Relaxed structures: amorphous As27Sb13Se60

A learned potential made each cell by melting and quenching, and DFT then relaxed it at 0 K.

A cell of the glass, with its volume free (As27Sb13Se60), relaxed in r2SCAN+rVV10:
100
Lattice="14.3366 0 0 0 14.3366 0 0 0 14.3366" pbc="T T T"
Sb 4.39 2.012 0.17
Se 3.566 6.41 0.377
Se 12.229 7.184 0.435
Se 6.557 8.407 0.647
Sb 0.474 10.169 0.847
As 5.231 13.013 1.118
Se 6.709 0.669 1.176
Se 2.954 10.416 1.687
Se 9.911 11.885 2.009
Sb 9.744 9.249 2.145
Se 5.846 4.154 2.235
Se 8.685 6.011 2.157
Se 1.069 0.686 2.301
As 13.017 0.258 2.631
Se 2.081 4.125 2.587
As 12.606 6.773 2.797
Se 0.633 7.443 2.798
Se 9.211 2.218 2.921
Sb 6.653 7.253 3.071
As 4.067 2.967 3.396
As 11.184 3.528 3.383
Se 11.916 8.94 3.608
As 1.992 10.537 3.937
Se 7.909 9.323 3.975
Se 13.432 12.714 4.068
Sb 7.594 3.768 4.213
As 1.895 5.881 4.214
As 9.795 13.024 4.164
Se 12.437 1.745 4.436
Se 1.435 1.455 4.499
Se 3.119 12.55 4.59
Se 6.814 1.401 5.047
Se 7.585 12.595 5.001
Se 14.28 5.156 5.425
As 9.975 6.63 5.395
Se 3.107 8.917 5.351
Se 4.341 3.974 5.588
Se 10.664 11.28 5.643
Se 10.724 4.293 5.658
Sb 0.915 13.564 5.768
As 5.076 10.097 6.099
As 4.902 1.715 6.463
Se 13.884 10.648 6.682
Se 8.015 6.553 6.753
As 8.56 11.166 6.777
As 11.722 7.493 7.031
As 10.174 0.174 7.062
Se 4.222 11.981 7.402
Se 1.849 2.418 7.48
Se 12.563 14.262 7.73
Sb 0.64 4.723 7.9
As 7.965 3.295 7.987
Se 2.952 5.849 8.076
Se 5.386 8.706 8.093
Se 10.487 9.188 8.138
As 1.279 10.236 8.37
As 12.627 11.918 8.378
Se 8.958 12.966 8.404
Se 5.901 2.116 8.597
Se 9.845 1.914 8.714
Se 11.273 5.832 8.723
As 1.062 0.815 9.117
Sb 8.96 6.875 9.216
Se 0.292 8.178 9.235
As 4.821 10.658 9.357
Se 0.303 11.948 9.766
As 2.442 7.351 9.924
Se 8.093 4.418 10.071
Se 6.889 11.07 10.417
Se 3.031 0.497 10.53
Se 14.166 2.4 10.5
Se 3.202 10.663 10.936
As 10.491 11.089 10.885
As 3.3 2.877 11.1
Se 1.55 5.595 11.307
Se 7.653 0.056 11.495
Se 12.235 9.577 11.538
Se 11.677 13.222 11.511
Se 5.773 7.324 11.657
As 5.842 12.83 11.751
Sb 11.234 2.33 11.942
Se 12.021 4.828 12.014
Se 5.405 2.848 12.263
As 0.415 1.13 12.497
Se 9.355 6.931 12.715
Se 0.97 8.819 13.005
Se 9.435 10.802 13.061
Se 1.999 2.88 13.239
Sb 4.318 8.546 13.423
Se 9.305 2.543 13.686
Sb 7.098 6.141 13.68
Sb 1.137 6.331 13.81
As 11.676 10.276 13.771
Se 6.373 11.677 13.822
Se 0.343 12.399 13.82
As 12.254 12.703 13.793
Sb 8.719 14.323 13.825
Se 12.943 1.763 13.906
As 10.762 5.409 13.974
Se 3.568 13.918 13.969

A cell of the glass, with its volume free (As27Sb13Se60), relaxed in r2SCAN+rVV10:
100
Lattice="14.2961 0 0 0 14.2961 0 0 0 14.2961" pbc="T T T"
Se 3.008 10.498 0.052
Se 6.191 3.207 0.205
As 6.013 10.553 0.275
Se 8.443 10.561 0.514
Se 11.698 0.959 0.59
As 3.94 2.556 0.746
Se 2.791 4.738 0.668
As 4.687 6.23 0.839
Sb 13.336 2.948 0.866
Se 13.903 12.092 0.917
Se 14.025 6.902 1.091
Sb 3.238 12.83 1.072
Se 10.455 7.999 1.272
Se 5.843 12.769 1.298
Se 0.849 1.245 1.719
Se 9.07 4.319 1.795
As 3.75 8.082 2.245
Se 6.017 8.939 2.159
As 6.888 3.611 2.507
Sb 0.914 10.505 2.575
Se 10.394 12.939 2.822
Sb 12.437 7.747 2.936
As 11.664 10.877 2.945
Sb 8.341 11.366 3.021
Se 7.504 1.363 3.2
Se 4.001 2.531 3.186
As 9.178 6.151 3.407
Se 2.693 12.142 3.524
As 5.329 0.627 3.942
As 14.259 1.023 3.941
As 2.455 5.159 4.033
Se 4.43 6.594 4.068
Se 11.39 5.644 4.163
Se 9.971 9.754 4.357
Se 13.481 11.434 4.399
Se 10.61 1.821 4.639
Se 0.658 6.734 4.555
Se 14.091 3.372 4.651
Se 7.804 5.068 5.19
Se 1.871 0.71 5.35
Se 6.564 12.376 5.913
Se 6.159 9.002 6.212
Se 2.19 9.484 6.22
Sb 12.28 0.761 6.307
Se 5.248 1.465 6.258
Se 3.028 4.438 6.26
Se 11.095 12.747 6.432
As 9.093 1.935 6.517
As 1.229 2.782 6.499
As 9.539 4.385 6.705
Sb 1.187 7.237 7.045
Se 13.085 8.339 7.144
Se 3.358 12.561 7.091
Se 9.373 7.681 7.26
Sb 8.21 10.66 7.328
As 6.037 6.926 7.395
As 5.466 13.721 7.541
Se 13.233 4.682 7.981
Sb 4.004 9.858 8.027
Se 14.263 12.289 8.05
Se 10.793 1.703 8.266
Se 8.324 4.481 8.768
As 12.172 6.762 8.812
Se 4.184 7.311 8.834
As 8.058 6.94 8.987
Sb 11.211 12.922 9.019
Se 8.585 13.034 9.015
Se 10.955 10.287 9.179
As 2.012 12.681 9.22
As 5.699 2.426 9.529
Se 6.986 9.892 9.515
Sb 13.584 10.049 9.648
Se 14.125 1.504 9.707
Se 1.876 4.593 9.837
As 13.893 3.889 10.236
Se 2.37 10.434 10.159
Se 3.815 1.236 10.477
Se 13.596 7.32 10.633
Se 7.538 1.496 10.73
Se 5.206 4.468 10.771
Sb 8.264 11.507 11.122
As 10.487 4.746 11.378
As 3.168 3.386 11.472
Se 10.831 2.339 11.577
Se 5.943 12.515 11.713
Se 9.738 7.952 11.828
Se 12.678 11.221 11.924
As 13.665 0.692 11.975
Se 8.199 4.677 12.188
Se 1.355 13.567 12.225
Se 6.376 8.063 12.316
As 6.552 0.381 12.652
Se 4.377 6.942 12.827
Se 0.416 2.657 12.925
As 0.469 11.453 13.067
As 8.273 6.831 13.325
Se 11.75 5.094 13.397
Sb 12.06 7.681 13.535
Se 8.782 14.094 13.498
As 9.799 1.996 13.761

A cell of the glass, with its volume free (As27Sb13Se60), relaxed in r2SCAN+rVV10:
100
Lattice="14.4964 0 0 0 14.4964 0 0 0 14.4964" pbc="T T T"
Sb 3.048 1.149 0.125
Sb 7.465 7.946 0.193
Se 13.383 8.229 0.196
Sb 2.193 10.168 0.214
As 6.592 2.361 0.501
Se 4.378 3.341 0.576
As 11.761 6.46 0.694
Sb 10.58 9.94 0.82
Se 9.866 3.686 1.296
Se 8.383 11.319 1.329
Se 1.105 2.097 1.621
Se 11.978 0.396 1.677
As 4.862 11.777 1.701
Se 13.224 4.846 1.833
As 7.581 4.248 1.851
Se 6.263 0.651 2.185
Se 3.843 9.669 2.235
Sb 0.029 14.257 2.25
Se 8.717 7.653 2.477
Se 3.136 13.343 2.558
As 8.565 0.197 2.785
Sb 0.534 8.333 3.004
Se 11.154 11.801 3.254
As 10.756 3.042 3.447
Se 0.36 10.954 3.433
Se 5.357 6.513 3.454
As 6.749 8.499 3.631
As 8.871 11.099 3.689
Se 12.705 8.042 4.045
Se 8.774 1.988 4.383
Se 7.831 13.113 4.451
Se 10.267 5.103 4.61
As 4.199 13.466 4.727
Sb 12.84 10.737 5.017
Se 3.368 4.273 5.129
Se 1.97 7.658 5.122
As 4.96 2.475 5.359
Se 13.643 13.526 5.463
Se 13.781 4.947 5.605
Se 3.131 0.916 5.693
As 4.812 6.105 5.761
Se 7.789 8.192 5.779
Se 2.809 11.887 5.837
As 11.402 13.96 6.012
As 11.532 4.823 6.628
Se 6.807 4.903 6.59
Se 11.469 1.813 6.716
Sb 0.016 7.473 6.792
Se 6.357 11.571 6.897
Se 11.139 7.191 6.993
As 6.037 9.2 7.069
Sb 0.767 3.756 7.488
As 5.86 2.969 7.642
As 4.136 11.86 7.841
Se 7.913 0.123 7.988
Se 1.514 9.481 8.241
As 9.109 12.446 8.179
Se 14.43 11.196 8.3
Se 11.462 13.069 8.279
Se 1.517 6.028 8.42
Se 10.677 9.863 8.505
As 4.517 14.225 8.553
As 12.744 1.425 8.798
Se 3.923 3.817 8.77
Sb 9.063 2.337 8.864
Se 2.129 14.472 8.894
Se 7.19 8.632 9.085
Se 13.441 3.672 9.341
As 10.738 7.604 9.332
Sb 5.012 7.27 9.444
Sb 12.772 10.413 10.241
Se 12.978 7.832 10.264
Se 10.94 1.5 10.428
Se 8.77 11.997 10.507
Se 5.159 13.058 10.629
As 1.86 8.662 10.65
Se 4.163 9.242 10.923
As 7.453 13.937 10.927
Se 6.332 5.694 10.989
Se 13.869 13.799 11.035
As 4.513 4.126 11.117
Se 8.107 2.853 11.329
Sb 2.053 13.757 11.358
Se 5.896 2.152 11.465
Se 0.818 10.424 11.776
Se 2.175 1.747 12.199
As 13.679 0.39 13.129
Se 11.933 5.285 13.102
As 0.508 7.117 13.103
Se 9.612 8.417 13.328
Se 7.587 13.424 13.36
Se 11.486 11.644 13.486
Se 1.137 4.847 13.616
Se 9.201 0.499 13.839
Se 4.204 11.705 13.886
As 11.467 13.925 14.046
Se 2.623 7.693 14.125
As 13.543 3.791 14.174
Se 7.266 5.373 14.237
Se 0.368 13.201 14.351

A cell of the glass, with its volume free (As27Sb13Se60), relaxed in r2SCAN+rVV10:
100
Lattice="14.2951 0 0 0 14.2951 0 0 0 14.2951" pbc="T T T"
Se 3.283 7.419 0.044
Se 11.002 10.799 0.084
Sb 3.764 10.113 0.228
Se 7.583 10.812 0.338
As 13.509 0.414 0.359
Se 1.615 0.756 0.519
Se 13.132 2.913 0.602
Se 4.469 2.322 0.936
Se 6.205 5.709 1.099
Se 10.471 5.848 1.126
Se 4.827 12.724 1.105
As 1.213 3.103 1.156
As 9.407 9.387 1.231
As 12.926 9.848 1.253
Se 7.706 0.155 1.593
As 6.602 3.366 1.574
Se 14.273 11.763 2.035
Se 0.033 6.38 2.098
Se 4.69 9.522 2.573
As 6.113 11.457 2.604
Se 11.304 0.11 2.669
As 9.39 1.495 2.736
As 6.775 6.735 3.182
Se 3.215 5.375 3.293
As 1.867 7.376 3.271
Sb 2.611 13.145 3.636
Se 10.553 11.199 3.663
Se 8.306 5.017 3.959
Se 2.03 1.38 4.316
As 13.602 11.734 4.405
Se 11.713 6.146 4.526
Se 8.371 0.249 4.588
Se 13.397 9.318 4.553
Se 12.849 2.642 4.687
Se 4.856 6.298 4.659
Se 8.75 8.467 4.85
Se 5.027 13.213 4.783
As 10.434 13.314 4.834
Se 5.202 2.713 4.901
As 14.266 0.884 5.535
As 9.563 6.331 5.629
Se 1.318 6.812 5.587
Se 1.469 11.936 5.599
Se 5.175 9.804 5.846
As 10.333 10.066 5.818
Sb 13.013 4.708 6.279
Sb 7.263 2.995 6.436
As 0.452 8.888 6.49
Se 8.845 11.795 6.515
Sb 4.015 1.276 6.724
As 5.704 11.947 6.782
Se 2.253 3.321 7.401
Se 6.416 5.34 7.405
Se 12.387 12.974 7.424
As 10.598 0.255 7.833
As 0.287 2.021 7.791
Se 10.928 4.056 7.791
As 5.878 8.571 7.816
Se 13.093 7.7 7.85
Se 6.165 1.47 8.232
Se 3.838 12.449 8.271
Se 3.641 8.58 8.603
Se 9.361 7.485 8.756
Se 1.128 0.08 8.968
Sb 1.432 5.692 9.213
Se 6.853 10.442 9.174
Sb 8.072 5.242 9.348
Se 9.048 13.345 9.257
Se 10.921 10.329 9.442
Se 0.034 10.865 9.638
As 12.347 12.283 9.727
Se 11.514 1.29 9.825
Sb 11.866 5.358 9.846
As 12.897 8.976 9.954
As 4.775 11.375 10.229
Se 3.68 5.116 10.427
Se 14.082 4.096 10.486
As 9.305 1.016 10.719
Se 1.234 7.829 10.918
Sb 8.541 8.656 10.901
Sb 3.861 7.639 11.066
Se 6.859 6.651 11.217
Se 6.238 13.016 11.254
Se 4.349 1.942 11.397
Sb 1.271 0.859 11.478
Se 10.514 4.079 11.698
Se 2.637 12.903 11.826
Se 13.36 13.981 12.406
Se 10.887 7.842 12.487
As 4.584 14.14 12.632
Se 9.808 0.196 12.936
As 4.265 3.628 13.197
Se 1.872 4.049 13.314
Sb 11.995 5.475 13.352
Se 6.127 9.374 13.443
As 7.59 0.799 13.589
Se 14.283 9.6 13.604
Se 7.787 3.225 13.795
Sb 0.768 7.065 13.847
As 9.112 7.307 14.049

A cell of the glass, with its volume free (As27Sb13Se60), relaxed in r2SCAN+rVV10:
100
Lattice="14.3629 0 0 0 14.3629 0 0 0 14.3629" pbc="T T T"
As 7.123 6.457 0.024
Se 8.916 8.52 0.113
As 3.36 2.096 0.255
As 6.039 2.137 0.375
Sb 12.621 7.399 0.405
Se 6.586 14.22 0.425
As 0.865 14.028 0.589
Se 10.272 1.846 0.915
Se 8.867 5.198 1.032
Se 9.663 12.225 1.057
Se 4.556 5.715 1.287
Se 0.516 8.162 1.473
Se 2.561 4.826 2.235
Se 1.803 11.465 2.185
Se 12.883 13.526 2.17
As 5.064 7.935 2.343
Se 6.834 10.668 2.364
As 8.559 9.027 2.519
Sb 8.002 0.342 2.588
Se 1.669 0.9 2.559
Se 6.579 2.611 2.63
Se 13.314 2.882 2.605
Se 11.691 6.801 2.813
As 10.901 3.214 2.852
As 13.966 11.519 3.203
Se 7.175 7.199 3.303
Sb 14.137 6.617 3.662
As 13.191 0.88 3.948
Se 3.456 8.216 4.049
Sb 2.551 13.196 4.036
Se 6.103 13.483 4.103
As 7.781 11.801 4.346
Se 10.847 1.446 4.515
Se 5.003 5.01 4.896
Se 14.35 8.714 5.235
Se 3.094 1.801 5.259
Se 0.361 12.505 5.274
Se 9.154 4.993 5.363
As 1.277 3.409 5.722
Se 7.039 1.991 5.787
As 3.38 6.513 5.828
Se 6.798 10.326 5.97
Se 10.686 10.288 5.978
Se 13.201 5.419 6.106
As 11.258 12.617 6.279
Sb 6.9 6.741 6.646
Sb 4.869 3.117 6.77
Sb 10.706 6.72 6.836
Se 9.043 13.363 6.796
Se 14.115 1.896 6.88
As 8.614 3.367 7.06
As 0.091 7.228 7.133
Se 4.545 7.405 7.732
Sb 8.729 10.771 7.683
Se 1.997 4.316 7.874
Se 2.467 13.478 7.859
As 4.57 0.213 8.095
Se 6.963 4.674 8.325
Se 8.637 7.9 8.314
Se 4.674 10.85 8.538
Se 12.186 12.036 8.453
Se 12.746 8.279 8.554
Se 11.005 4.87 8.658
As 1.188 2.192 8.805
As 6.133 12.687 8.903
Se 1.232 10.259 9.053
As 13.071 14.168 9.07
Se 11.129 1.194 9.309
Se 7.802 1.358 9.659
As 2.813 11.899 9.702
Se 4.212 1.494 10.118
As 9.477 14.051 10.204
Se 14.058 2.918 10.537
Sb 12.924 6.498 10.497
Sb 9.307 5.671 10.564
Se 7.498 9.233 11.221
As 14.354 10.203 11.195
Se 3.818 8.055 11.34
Se 5.916 12.934 11.311
Se 13.671 13.494 11.295
As 6.159 0.95 11.398
Se 10.832 7.598 11.516
As 5.27 9.983 11.52
As 0.75 1.123 11.835
Se 10.545 3.765 11.89
Se 0.268 7.919 11.956
Se 10.534 11.134 12.151
Se 6.831 5.314 12.409
Se 9.365 0.211 12.579
Se 1.644 11.037 12.703
Se 2.775 3.547 12.887
Sb 8.235 10.856 13.331
As 2.877 8.967 13.36
Sb 8.701 3.306 13.624
As 10.991 13.023 13.597
Se 3.09 14.295 13.679
Se 14.034 1.562 13.932
Se 4.883 10.164 13.98
Se 13.512 4.996 14.146
Sb 1.652 5.788 14.329

A cell of the glass, with its volume free (As27Sb13Se60), relaxed in r2SCAN+rVV10:
100
Lattice="14.3451 0 0 0 14.3451 0 0 0 14.3451" pbc="T T T"
As 5.445 5.122 0.056
Se 0.063 3.156 0.171
Se 4.054 10.644 0.193
Se 11.238 1.229 0.459
Se 11.159 11.019 0.494
As 4.561 13.016 0.523
Sb 11.441 7.746 0.76
Se 7.89 8.77 0.8
Sb 3.105 2.334 0.936
Se 2.321 13.824 0.971
Se 5.676 1.831 1.076
Se 3.436 4.989 1.371
As 9.105 0.728 1.51
Se 11.386 5.214 1.613
Se 7.003 5.577 1.831
Se 13.744 8.4 1.782
Sb 8.955 10.854 1.972
Sb 12.258 12.766 2.094
As 3.948 10.165 2.535
Se 3.907 7.78 2.621
Se 8.747 2.702 2.906
Se 10.346 8.278 3.133
As 6.236 7.446 3.158
Se 1.695 10.576 3.163
Se 9.916 13.571 3.198
As 5.443 2.561 3.397
Se 3.145 1.772 3.545
Se 5.529 11.222 3.731
Se 12.758 1.419 3.764
As 12.601 8.852 3.853
Sb 0.31 3.455 3.955
Se 12.571 11.25 4.224
Se 0.993 13.681 4.276
As 6.348 0.435 4.422
Se 12.789 5.233 4.47
As 9.78 1.954 4.962
Se 1.693 5.715 5.129
Se 5.766 6.048 5.136
Sb 2.34 11.762 5.469
As 13.741 0.416 5.703
Se 4.445 0.04 5.837
Se 9.723 4.187 5.836
Se 7.65 1.4 6.193
Se 8.517 7.807 6.286
Se 0.61 2.458 6.385
As 6.122 8.068 6.417
As 13.977 5.554 6.527
Se 7.261 11.67 6.577
Se 13.164 7.805 6.832
Se 2.625 8.377 6.812
Se 0.351 11.165 7.035
As 3.156 6.016 7.1
Sb 9.615 12.519 7.257
Se 10.881 10.247 7.374
Se 5.074 3.21 7.621
Se 11.256 1.257 7.769
Sb 5.955 13.585 7.847
As 10.111 3.4 8.105
As 8.99 9.066 8.284
Sb 6.972 4.872 8.354
Se 5.716 7.129 8.623
Se 4.108 11.857 8.585
Se 12.064 4.638 8.731
Sb 1.489 9.644 8.833
Se 1.717 5.26 8.964
Se 2.592 1 9.097
Se 13.721 8.114 9.084
Sb 13.22 2.245 9.179
As 5.807 10.379 9.433
Se 10.052 7.244 9.501
Sb 3.462 3.382 9.654
Se 13.975 13.694 9.722
Se 9.272 12.238 9.875
Se 7.036 12.301 10.543
Se 6.582 4.562 10.913
As 1.298 0.471 11.133
As 8.945 4.01 11.253
As 8.508 7.572 11.338
Se 4.324 9.701 11.254
Se 11.755 2.548 11.463
As 4.159 7.283 11.533
As 2.498 12.659 11.597
Sb 12.563 12.467 11.678
Se 14.139 10.529 11.94
Se 1.854 7.813 12.131
Se 9.594 9.546 12.163
As 10.414 0.856 12.508
As 1.075 4.041 12.492
Se 4.596 13.521 12.487
Se 3.217 2.911 12.573
Se 8.357 2.157 12.683
Se 9.416 5.819 12.813
Se 13.191 6.33 12.836
As 7.458 10.198 13.224
Se 13.835 13.846 13.523
Se 5.372 7.406 13.605
As 1.193 12.115 13.665
As 1.134 6.183 13.787
As 12.237 4.333 13.933
Se 7.861 12.301 14.306
